Relaxed structures from a DFT study of Ta on Ru's site at the prismatic ⟨a⟩ edge dislocation in Ru (P63/mmc)

They can include metastable forms and reference structures, such as a clean host or a free molecule. Learned potentials proposed many of the starting structures, and made any amorphous part.

The defect in the dipole's cell (Ru647Ta), relaxed in PBEsol with the first 422 atoms held:
648
Lattice="36.5623 0 0 1.2785 27.9945 0 0 0 8.4954" pbc="T T T"
Ru 33.139 1.44 0.001
Ru 16.396 1.511 0.001
Ru 13.59 1.647 0.001
Ru 35.95 1.571 0.001
Ru 2.203 1.706 0.001
Ru 5.069 1.844 0.001
Ru 10.767 1.772 0.001
Ru 7.897 1.909 0.001
Ru 20.654 3.629 0.001
Ru 28.887 3.576 0.001
Ru 17.89 3.741 0.001
Ru 31.65 3.666 0.001
Ru 34.426 3.784 0.001
Ru 0.657 3.914 0.001
Ru 15.121 3.865 0.001
Ru 12.313 3.998 0.001
Ru 3.474 4.056 0.001
Ru 9.509 4.143 0.001
Ru 6.395 4.243 0.001
Ru 22.066 5.915 0.001
Ru 24.777 5.869 0.001
Ru 27.488 5.876 0.001
Ru 30.207 5.932 0.001
Ru 19.352 6 0.001
Ru 32.933 6.026 0.001
Ru 16.627 6.112 0.001
Ru 35.669 6.143 0.001
Ru 13.882 6.231 0.001
Ru 1.887 6.271 0.001
Ru 4.671 6.44 0
Ru 8.126 6.424 0.002
Ru 11.076 6.373 0.001
Ru 23.445 8.224 0.001
Ru 26.122 8.202 0.002
Ru 28.802 8.229 0.001
Ru 20.774 8.295 0.001
Ru 31.477 8.304 0.001
Ru 18.115 8.397 0.001
Ru 34.137 8.417 0.001
Ru 15.479 8.521 0.001
Ru 36.764 8.554 0.001
Ru 2.775 8.739 0.001
Ru 12.884 8.674 0.001
Ru 5.314 8.927 0
Ru 10.343 8.872 0.001
Ru 7.816 8.973 0
Ru 24.787 10.545 0.002
Ru 27.44 10.544 0.001
Ru 22.142 10.601 0.001
Ru 30.089 10.6 0.002
Ru 19.509 10.702 0.001
Ru 32.725 10.705 0.001
Ru 16.89 10.828 0.001
Ru 35.343 10.842 0.001
Ru 1.378 11.002 0.001
Ru 14.286 10.968 0.001
Ru 11.699 11.111 0
Ru 3.963 11.15 0
Ru 9.12 11.232 0
Ru 6.54 11.268 0
Ru 18.256 13.143 0.001
Ru 33.964 13.14 0.001
Ru 15.657 13.281 0.001
Ru 36.562 13.297 0.001
Ru 2.6 13.446 0.001
Ru 13.059 13.422 0.001
Ru 10.453 13.534 0
Ru 5.211 13.555 0
Ru 7.834 13.588 0
Ru 17.01 15.596 0.001
Ru 35.2 15.591 0.001
Ru 1.245 15.732 0.001
Ru 14.404 15.726 0.001
Ru 3.868 15.844 0.001
Ru 11.784 15.834 0.001
Ru 6.508 15.903 0
Ru 9.151 15.898 0
Ru 15.769 18.034 0.001
Ru 36.43 18.025 0.001
Ru 2.503 18.141 0.001
Ru 13.133 18.141 0.001
Ru 5.159 18.216 0.001
Ru 7.822 18.243 0
Ru 10.483 18.217 0.001
Ru 1.092 20.422 0.001
Ru 14.523 20.439 0.001
Ru 3.776 20.514 0.001
Ru 11.845 20.524 0.001
Ru 6.469 20.566 0.001
Ru 9.158 20.57 0.001
Ru 2.343 22.786 0.001
Ru 13.249 22.813 0.001
Ru 5.077 22.868 0.001
Ru 7.804 22.904 0.001
Ru 10.526 22.884 0.001
Ru 37.432 25.022 0.001
Ru 3.651 25.136 0.001
Ru 14.694 25.067 0.001
Ru 6.417 25.216 0.001
Ru 9.171 25.229 0.001
Ru 11.925 25.176 0.001
Ru 35.924 27.229 0.001
Ru 16.175 27.292 0.001
Ru 2.173 27.36 0.001
Ru 13.38 27.418 0.001
Ru 4.981 27.483 0.001
Ru 10.567 27.534 0.001
Ru 7.786 27.562 0.001
Ru 14.957 0.839 2.125
Ru 34.579 0.771 2.125
Ru 0.827 0.902 2.125
Ru 3.659 1.037 2.125
Ru 12.157 0.965 2.125
Ru 6.496 1.134 2.125
Ru 9.307 1.102 2.125
Ru 19.245 2.928 2.125
Ru 30.288 2.863 2.125
Ru 16.472 3.05 2.125
Ru 33.07 2.978 2.125
Ru 35.86 3.106 2.125
Ru 2.108 3.243 2.125
Ru 13.678 3.187 2.125
Ru 10.872 3.315 2.124
Ru 4.968 3.399 2.125
Ru 7.934 3.515 2.124
Ru 23.413 5.112 2.125
Ru 26.134 5.093 2.125
Ru 28.861 5.13 2.125
Ru 20.689 5.183 2.125
Ru 31.595 5.213 2.125
Ru 17.957 5.288 2.125
Ru 34.339 5.323 2.125
Ru 0.541 5.446 2.125
Ru 15.217 5.404 2.125
Ru 12.43 5.527 2.125
Ru 3.346 5.568 2.125
Ru 6.318 5.638 2.125
Ru 9.603 5.611 2.124
Ru 24.779 7.427 2.125
Ru 27.469 7.432 2.125
Ru 22.092 7.472 2.125
Ru 30.161 7.484 2.125
Ru 19.414 7.556 2.125
Ru 32.845 7.577 2.125
Ru 16.748 7.666 2.125
Ru 35.508 7.695 2.125
Ru 1.57 7.84 2.125
Ru 14.112 7.795 2.125
Ru 4.108 8.04 2.125
Ru 6.596 8.019 2.122
Ru 11.534 7.96 2.124
Ru 9.025 8.075 2.125
Ru 23.453 9.779 2.125
Ru 26.115 9.755 2.125
Ru 28.778 9.782 2.125
Ru 20.803 9.855 2.125
Ru 31.433 9.858 2.125
Ru 18.169 9.961 2.125
Ru 34.069 9.974 2.125
Ru 15.552 10.085 2.125
Ru 36.681 10.11 2.125
Ru 12.957 10.219 2.124
Ru 2.706 10.267 2.124
Ru 5.28 10.43 2.124
Ru 10.38 10.374 2.124
Ru 7.823 10.495 2.124
Ru 19.533 12.269 2.125
Ru 32.691 12.267 2.125
Ru 16.926 12.399 2.125
Ru 35.298 12.409 2.125
Ru 14.328 12.541 2.125
Ru 1.331 12.571 2.125
Ru 3.927 12.704 2.124
Ru 11.735 12.678 2.124
Ru 6.529 12.803 2.124
Ru 9.135 12.777 2.124
Ru 15.679 14.852 2.125
Ru 36.534 14.86 2.125
Ru 2.579 14.997 2.124
Ru 13.073 14.981 2.124
Ru 5.198 15.096 2.124
Ru 7.83 15.126 2.124
Ru 10.457 15.081 2.124
Ru 1.212 17.295 2.125
Ru 14.427 17.294 2.125
Ru 3.847 17.399 2.124
Ru 11.796 17.395 2.124
Ru 6.497 17.454 2.124
Ru 9.149 17.451 2.124
Ru 2.46 19.695 2.125
Ru 13.163 19.7 2.124
Ru 5.136 19.769 2.124
Ru 7.815 19.795 2.124
Ru 10.493 19.772 2.124
Ru 1.005 21.973 2.125
Ru 14.585 21.995 2.125
Ru 3.73 22.066 2.125
Ru 6.45 22.121 2.124
Ru 9.16 22.127 2.124
Ru 11.872 22.081 2.124
Ru 2.289 24.333 2.125
Ru 5.052 24.422 2.124
Ru 10.537 24.442 2.125
Ru 13.284 24.367 2.125
Ru 7.796 24.463 2.124
Ru 14.748 26.611 2.125
Ru 37.363 26.559 2.125
Ru 3.606 26.682 2.125
Ru 11.949 26.733 2.125
Ru 6.4 26.777 2.125
Ru 9.174 26.795 2.124
Ru 33.139 1.44 4.249
Ru 16.396 1.511 4.249
Ru 13.59 1.647 4.249
Ru 35.95 1.571 4.249
Ru 2.203 1.706 4.249
Ru 5.069 1.844 4.248
Ru 10.767 1.772 4.249
Ru 7.897 1.909 4.248
Ru 20.654 3.629 4.249
Ru 28.887 3.576 4.249
Ru 17.89 3.741 4.249
Ru 31.65 3.666 4.249
Ru 34.426 3.784 4.249
Ru 0.657 3.914 4.249
Ru 15.121 3.864 4.249
Ru 12.313 3.998 4.249
Ru 3.474 4.056 4.248
Ru 9.509 4.143 4.249
Ru 6.395 4.243 4.249
Ru 22.066 5.915 4.249
Ru 24.777 5.869 4.249
Ru 27.488 5.876 4.249
Ru 30.207 5.932 4.249
Ru 19.352 6 4.249
Ru 32.933 6.026 4.249
Ru 16.627 6.112 4.249
Ru 35.669 6.143 4.249
Ru 13.882 6.231 4.248
Ru 1.887 6.271 4.248
Ru 4.671 6.439 4.248
Ru 8.126 6.424 4.25
Ru 11.076 6.373 4.249
Ru 23.445 8.224 4.249
Ru 26.122 8.202 4.249
Ru 28.802 8.229 4.249
Ru 20.774 8.295 4.249
Ru 31.477 8.304 4.249
Ru 18.115 8.397 4.249
Ru 34.137 8.417 4.249
Ru 15.479 8.521 4.249
Ru 36.764 8.554 4.249
Ru 2.775 8.739 4.248
Ru 12.884 8.674 4.248
Ru 5.314 8.927 4.248
Ru 10.343 8.872 4.249
Ru 7.816 8.973 4.247
Ru 24.787 10.545 4.249
Ru 27.44 10.544 4.249
Ru 22.142 10.601 4.249
Ru 30.089 10.6 4.249
Ru 19.509 10.702 4.249
Ru 32.725 10.705 4.249
Ru 16.89 10.828 4.249
Ru 35.343 10.842 4.249
Ru 1.378 11.002 4.248
Ru 14.286 10.968 4.249
Ru 11.699 11.111 4.248
Ru 3.963 11.15 4.248
Ru 9.12 11.232 4.248
Ru 6.54 11.268 4.248
Ru 18.256 13.143 4.249
Ru 33.964 13.14 4.249
Ru 15.657 13.281 4.249
Ru 36.562 13.297 4.249
Ru 2.6 13.446 4.248
Ru 13.059 13.422 4.248
Ru 10.453 13.534 4.248
Ru 5.211 13.555 4.248
Ru 7.834 13.588 4.248
Ru 17.01 15.596 4.249
Ru 35.2 15.591 4.249
Ru 1.245 15.732 4.248
Ru 14.404 15.726 4.248
Ru 3.868 15.844 4.248
Ru 11.784 15.834 4.248
Ru 6.508 15.903 4.248
Ru 9.151 15.898 4.248
Ru 15.769 18.034 4.249
Ru 36.43 18.025 4.249
Ru 2.503 18.141 4.248
Ru 13.133 18.141 4.248
Ru 5.159 18.216 4.248
Ru 7.822 18.243 4.248
Ru 10.483 18.217 4.248
Ru 1.092 20.422 4.249
Ru 14.523 20.439 4.248
Ru 3.776 20.514 4.248
Ru 11.845 20.524 4.248
Ru 6.469 20.566 4.248
Ru 9.158 20.57 4.248
Ru 2.343 22.786 4.249
Ru 13.249 22.813 4.248
Ru 5.077 22.868 4.248
Ru 7.804 22.904 4.248
Ru 10.526 22.884 4.248
Ru 37.432 25.022 4.249
Ru 3.651 25.136 4.249
Ru 14.694 25.067 4.249
Ru 6.417 25.216 4.248
Ru 9.171 25.229 4.248
Ru 11.925 25.176 4.248
Ru 35.924 27.229 4.249
Ru 16.175 27.292 4.249
Ru 2.173 27.36 4.249
Ru 13.38 27.418 4.249
Ru 4.981 27.483 4.249
Ru 10.567 27.534 4.248
Ru 7.786 27.562 4.248
Ru 14.957 0.839 6.372
Ru 34.579 0.771 6.373
Ru 0.827 0.902 6.372
Ru 3.659 1.037 6.372
Ru 12.157 0.965 6.373
Ru 6.496 1.134 6.372
Ru 9.307 1.102 6.372
Ru 19.245 2.928 6.373
Ru 30.288 2.863 6.373
Ru 16.472 3.05 6.373
Ru 33.07 2.978 6.373
Ru 35.86 3.106 6.372
Ru 2.108 3.243 6.372
Ru 13.678 3.187 6.373
Ru 10.872 3.315 6.372
Ru 4.968 3.399 6.372
Ru 7.934 3.515 6.372
Ru 23.413 5.112 6.373
Ru 26.134 5.093 6.373
Ru 28.861 5.13 6.373
Ru 20.689 5.183 6.373
Ru 31.595 5.213 6.373
Ru 17.957 5.288 6.373
Ru 34.339 5.323 6.372
Ru 0.541 5.446 6.372
Ru 15.217 5.404 6.373
Ru 12.43 5.527 6.373
Ru 3.346 5.568 6.373
Ru 6.318 5.638 6.373
Ru 9.602 5.611 6.372
Ru 24.779 7.427 6.373
Ru 27.469 7.432 6.373
Ru 22.092 7.472 6.373
Ru 30.161 7.484 6.373
Ru 19.414 7.556 6.373
Ru 32.845 7.577 6.372
Ru 16.748 7.666 6.373
Ru 35.508 7.695 6.373
Ru 1.57 7.84 6.373
Ru 14.112 7.795 6.372
Ru 4.108 8.04 6.372
Ru 6.596 8.019 6.37
Ru 11.534 7.96 6.372
Ru 9.025 8.075 6.372
Ru 23.453 9.779 6.373
Ru 26.115 9.755 6.373
Ru 28.778 9.782 6.373
Ru 20.803 9.855 6.373
Ru 31.433 9.858 6.373
Ru 18.169 9.961 6.373
Ru 34.069 9.974 6.373
Ru 15.552 10.085 6.372
Ru 36.681 10.11 6.372
Ru 12.957 10.219 6.372
Ru 2.706 10.267 6.372
Ru 5.28 10.43 6.371
Ru 10.38 10.374 6.372
Ru 7.823 10.495 6.371
Ru 19.533 12.269 6.373
Ru 32.691 12.267 6.373
Ru 16.926 12.399 6.372
Ru 35.298 12.409 6.372
Ru 14.328 12.541 6.372
Ru 1.331 12.571 6.372
Ru 3.927 12.704 6.372
Ru 11.735 12.678 6.372
Ru 6.529 12.803 6.371
Ru 9.135 12.777 6.371
Ru 15.679 14.852 6.372
Ru 36.534 14.86 6.372
Ru 2.579 14.997 6.372
Ru 13.073 14.981 6.372
Ru 5.198 15.096 6.371
Ru 7.83 15.126 6.372
Ru 10.457 15.081 6.371
Ru 1.212 17.295 6.372
Ru 14.427 17.294 6.372
Ru 3.847 17.399 6.372
Ru 11.796 17.395 6.372
Ru 6.497 17.454 6.372
Ru 9.149 17.451 6.372
Ru 2.46 19.695 6.372
Ru 13.163 19.7 6.372
Ru 5.136 19.769 6.372
Ru 7.815 19.795 6.372
Ru 10.493 19.772 6.372
Ru 1.005 21.973 6.372
Ru 14.585 21.995 6.372
Ru 3.73 22.066 6.372
Ru 6.45 22.121 6.372
Ru 9.16 22.127 6.372
Ru 11.872 22.081 6.372
Ru 2.289 24.333 6.372
Ru 5.052 24.422 6.372
Ru 10.537 24.442 6.372
Ru 13.284 24.367 6.372
Ru 7.796 24.463 6.372
Ru 14.748 26.611 6.372
Ru 37.363 26.559 6.372
Ru 3.606 26.682 6.372
Ru 11.949 26.733 6.372
Ru 6.4 26.777 6.372
Ru 9.174 26.795 6.372
Ru 21.999 1.246 0.001
Ru 24.767 1.186 0.002
Ru 27.537 1.209 0.001
Ru 30.336 1.32 0.001
Ru 19.191 1.386 0.001
Ru 23.402 3.547 0.001
Ru 26.141 3.527 0.001
Ru 23.478 12.915 0.001
Ru 26.106 12.872 0.002
Ru 28.738 12.905 0.001
Ru 20.864 13.015 0.001
Ru 31.356 13.005 0.001
Ru 24.799 15.22 0.002
Ru 27.406 15.199 0.002
Ru 22.199 15.319 0.002
Ru 30.009 15.301 0.001
Ru 32.603 15.431 0.001
Ru 19.608 15.452 0.001
Ru 26.106 17.497 -0.001
Ru 31.23 17.737 0.002
Ru 20.973 17.771 0.001
Ru 18.381 17.907 0.001
Ru 33.817 17.888 0.001
Ru 24.901 19.926 0.041
Ru 22.388 20.04 0.002
Ru 27.32 19.973 0.013
Ru 19.813 20.2 0.004
Ru 32.37 20.166 0
Ru 17.183 20.327 0.001
Ru 34.996 20.302 0.001
Ru 24.221 22.331 0.014
Ru 27.816 22.291 0.02
Ru 30.654 22.433 0.001
Ru 21.461 22.471 0.003
Ru 18.697 22.591 0.001
Ru 33.433 22.555 0.001
Ru 15.973 22.708 0.001
Ru 36.172 22.677 0.002
Ru 29.031 24.623 0.011
Ru 23.029 24.686 0.005
Ru 20.244 24.812 0
Ru 31.858 24.763 0
Ru 17.456 24.949 0.001
Ru 34.657 24.899 0.002
Ru 24.647 26.852 0
Ru 21.768 27.03 0.004
Ru 30.304 26.967 0.007
Ru 33.123 27.103 0.001
Ru 18.974 27.161 0.002
Ru 23.383 0.437 2.125
Ru 26.147 0.413 2.125
Ru 28.964 0.517 2.125
Ru 20.558 0.576 2.125
Ru 31.769 0.643 2.125
Ru 17.763 0.706 2.125
Ru 22.018 2.81 2.125
Ru 24.768 2.758 2.125
Ru 27.52 2.774 2.125
Ru 24.786 12.099 2.125
Ru 27.43 12.096 2.125
Ru 22.152 12.162 2.125
Ru 30.068 12.156 2.125
Ru 26.102 14.412 2.126
Ru 28.726 14.446 2.126
Ru 23.481 14.461 2.125
Ru 20.875 14.572 2.125
Ru 31.335 14.555 2.125
Ru 18.278 14.713 2.125
Ru 33.935 14.705 2.125
Ru 27.395 16.732 2.126
Ru 24.81 16.765 2.125
Ru 22.234 16.883 2.125
Ru 29.969 16.857 2.126
Ru 19.645 17.023 2.125
Ru 32.558 16.996 2.125
Ru 17.044 17.165 2.125
Ru 35.156 17.157 2.125
Ru 26.122 19.02 2.126
Ru 23.581 19.121 2.125
Ru 28.619 19.078 2.126
Ru 21.044 19.322 2.125
Ru 31.158 19.277 2.125
Ru 33.736 19.446 2.125
Ru 18.449 19.471 2.125
Ru 15.819 19.596 2.125
Ru 36.363 19.58 2.125
Ru 29.413 21.53 2.125
Ru 22.765 21.601 2.125
Ru 25.75 21.571 2.123
Ru 32.096 21.738 2.125
Ru 20.025 21.767 2.125
Ru 17.294 21.881 2.125
Ru 34.854 21.853 2.125
Ru 27.62 23.729 2.125
Ru 24.388 23.842 2.124
Ru 21.603 24.002 2.124
Ru 30.495 23.954 2.125
Ru 18.801 24.134 2.125
Ru 33.308 24.089 2.125
Ru 36.083 24.216 2.125
Ru 16.043 24.255 2.125
Ru 26.052 26.019 2.125
Ru 23.167 26.219 2.125
Ru 28.878 26.154 2.125
Ru 31.76 26.298 2.125
Ru 20.338 26.351 2.125
Ru 34.56 26.434 2.125
Ru 17.537 26.488 2.125
Ru 21.998 1.246 4.248
Ru 24.767 1.186 4.248
Ru 27.537 1.209 4.248
Ru 30.336 1.32 4.249
Ru 19.192 1.386 4.25
Ru 23.403 3.547 4.249
Ru 26.141 3.527 4.249
Ru 23.478 12.915 4.25
Ru 26.106 12.872 4.249
Ru 20.864 13.015 4.25
Ru 31.356 13.005 4.25
Ru 24.799 15.22 4.249
Ru 27.406 15.199 4.25
Ru 22.199 15.319 4.249
Ru 30.008 15.301 4.25
Ru 32.603 15.431 4.249
Ru 19.608 15.452 4.249
Ru 31.23 17.737 4.249
Ru 20.973 17.771 4.25
Ru 18.381 17.907 4.25
Ru 33.817 17.888 4.249
Ru 24.901 19.927 4.211
Ru 22.388 20.039 4.249
Ru 27.321 19.974 4.24
Ru 19.813 20.2 4.246
Ru 32.37 20.166 4.25
Ru 17.183 20.327 4.249
Ru 34.996 20.302 4.249
Ru 24.223 22.331 4.237
Ru 27.815 22.29 4.229
Ru 30.653 22.433 4.249
Ru 21.462 22.471 4.246
Ru 18.697 22.591 4.248
Ru 33.433 22.555 4.249
Ru 15.973 22.709 4.248
Ru 36.172 22.677 4.249
Ru 29.03 24.622 4.238
Ru 23.029 24.686 4.245
Ru 20.244 24.812 4.249
Ru 31.859 24.763 4.25
Ru 17.456 24.949 4.248
Ru 34.657 24.899 4.248
Ru 21.768 27.03 4.247
Ru 30.304 26.967 4.243
Ru 33.123 27.103 4.249
Ru 18.974 27.16 4.248
Ru 28.738 12.905 4.25
Ru 26.106 17.497 4.252
Ru 23.551 17.622 4.254
Ru 28.651 17.582 4.253
Ru 29.828 19.964 4.252
Ru 26.044 24.363 4.277
Ru 27.436 26.831 4.252
Ru 24.647 26.853 4.25
Ru 23.386 0.437 6.373
Ru 26.146 0.416 6.373
Ru 28.966 0.515 6.373
Ru 20.56 0.572 6.373
Ru 31.769 0.643 6.373
Ru 17.763 0.706 6.372
Ru 22.017 2.811 6.373
Ru 24.768 2.758 6.373
Ru 27.521 2.775 6.373
Ru 24.786 12.1 6.373
Ru 27.429 12.097 6.373
Ru 22.152 12.162 6.373
Ru 30.068 12.156 6.373
Ru 26.101 14.412 6.373
Ru 23.483 14.464 6.373
Ru 28.723 14.451 6.373
Ru 20.876 14.574 6.373
Ru 31.334 14.557 6.373
Ru 18.279 14.713 6.373
Ru 33.934 14.705 6.373
Ru 27.392 16.737 6.373
Ru 24.809 16.762 6.373
Ru 22.233 16.891 6.373
Ru 29.968 16.863 6.373
Ru 19.645 17.022 6.373
Ru 32.558 16.996 6.373
Ru 17.044 17.165 6.373
Ru 35.156 17.157 6.373
Ru 23.593 19.144 6.373
Ru 26.1 19.056 6.373
Ru 28.605 19.098 6.373
Ru 21.045 19.323 6.373
Ru 31.155 19.275 6.373
Ru 33.735 19.446 6.373
Ru 18.451 19.472 6.373
Ru 15.82 19.596 6.372
Ru 36.363 19.58 6.373
Ru 29.408 21.54 6.373
Ru 22.722 21.589 6.372
Ta 25.965 21.71 6.375
Ru 32.102 21.738 6.373
Ru 20.024 21.769 6.372
Ru 17.294 21.881 6.373
Ru 34.853 21.853 6.373
Ru 24.35 23.827 6.372
Ru 27.717 23.757 6.372
Ru 21.608 24.002 6.373
Ru 30.486 23.958 6.373
Ru 18.797 24.133 6.372
Ru 33.315 24.09 6.373
Ru 36.081 24.216 6.373
Ru 16.044 24.255 6.372
Ru 26.048 26.024 6.373
Ru 23.157 26.223 6.372
Ru 28.906 26.169 6.373
Ru 31.757 26.3 6.373
Ru 20.335 26.353 6.372
Ru 34.562 26.434 6.373
Ru 17.537 26.488 6.372
Ru 23.551 17.623 8.493
Ru 28.651 17.582 8.494
Ru 29.828 19.965 8.494
Ru 26.043 24.363 8.469
Ru 27.436 26.831 8.494
